Relaxed structures: Fm-3m SrO(100) on Fm-3m TbN(100)

1 cell of SrO(100) on 1 of TbN(100), with [01-1] along [011]; the film is strained by −4.5% and −4.5% in the plane and +2.6% along its normal. The learned potential PET-MAD placed the film on the substrate, for up to three pairs of terminations. DFT then relaxed up to 6 Å on each side of the interface, with the rest of the substrate held and the rest of the film rigid, and the same atoms of each slab alone.

The interface (9 N, 7 O, 7 Sr and 9 Tb atoms), relaxed in r2SCAN+rVV10:
32
Lattice="3.4758 0 0 0 3.4758 0 0 0 51.2" pbc="T T F"
Tb 0 3.474 6.648
N 1.733 1.734 6.681
Tb 1.742 1.739 9.021
N 3.47 3.474 9.004
Tb 0 0 11.464
N 1.738 1.738 11.464
N 0 0 13.922
Tb 1.738 1.738 13.922
Tb 0 0 16.379
N 1.738 1.738 16.379
N 0 0 18.837
Tb 1.738 1.738 18.837
Tb 0 0 21.295
N 1.738 1.738 21.295
Tb 1.74 1.736 23.746
N 3.474 0.001 23.755
N 1.734 1.742 26.142
Tb 0.002 3.474 26.18
O 3.475 0.001 28.656
Sr 1.738 1.738 28.751
O 1.737 1.738 31.395
Sr 3.475 3.475 31.389
O 3.475 0.002 34.015
Sr 1.737 1.74 34.015
Sr 3.475 0.002 36.656
O 1.737 1.74 36.656
O 3.475 0.002 39.298
Sr 1.737 1.74 39.298
Sr 0 0.003 41.94
O 1.738 1.741 41.928
O 0 3.475 44.47
Sr 1.738 1.739 44.576

The strained slab of Fm-3m SrO(100) alone (7 O and 7 Sr atoms), relaxed in r2SCAN+rVV10:
14
Lattice="3.4758 0 0 0 3.4758 0 0 0 30.24" pbc="T T F"
Sr 1.738 1.74 7.227
O 0.001 0.001 7.302
Sr 0 0.002 9.847
O 1.738 1.74 9.816
O 3.475 0.003 12.478
Sr 1.737 1.741 12.478
Sr 3.475 0.003 15.119
O 1.737 1.741 15.119
O 3.475 0.003 17.761
Sr 1.737 1.741 17.761
Sr 3.475 0.004 20.403
O 1.738 1.743 20.391
O 0 0.001 22.934
Sr 1.738 1.74 23.039
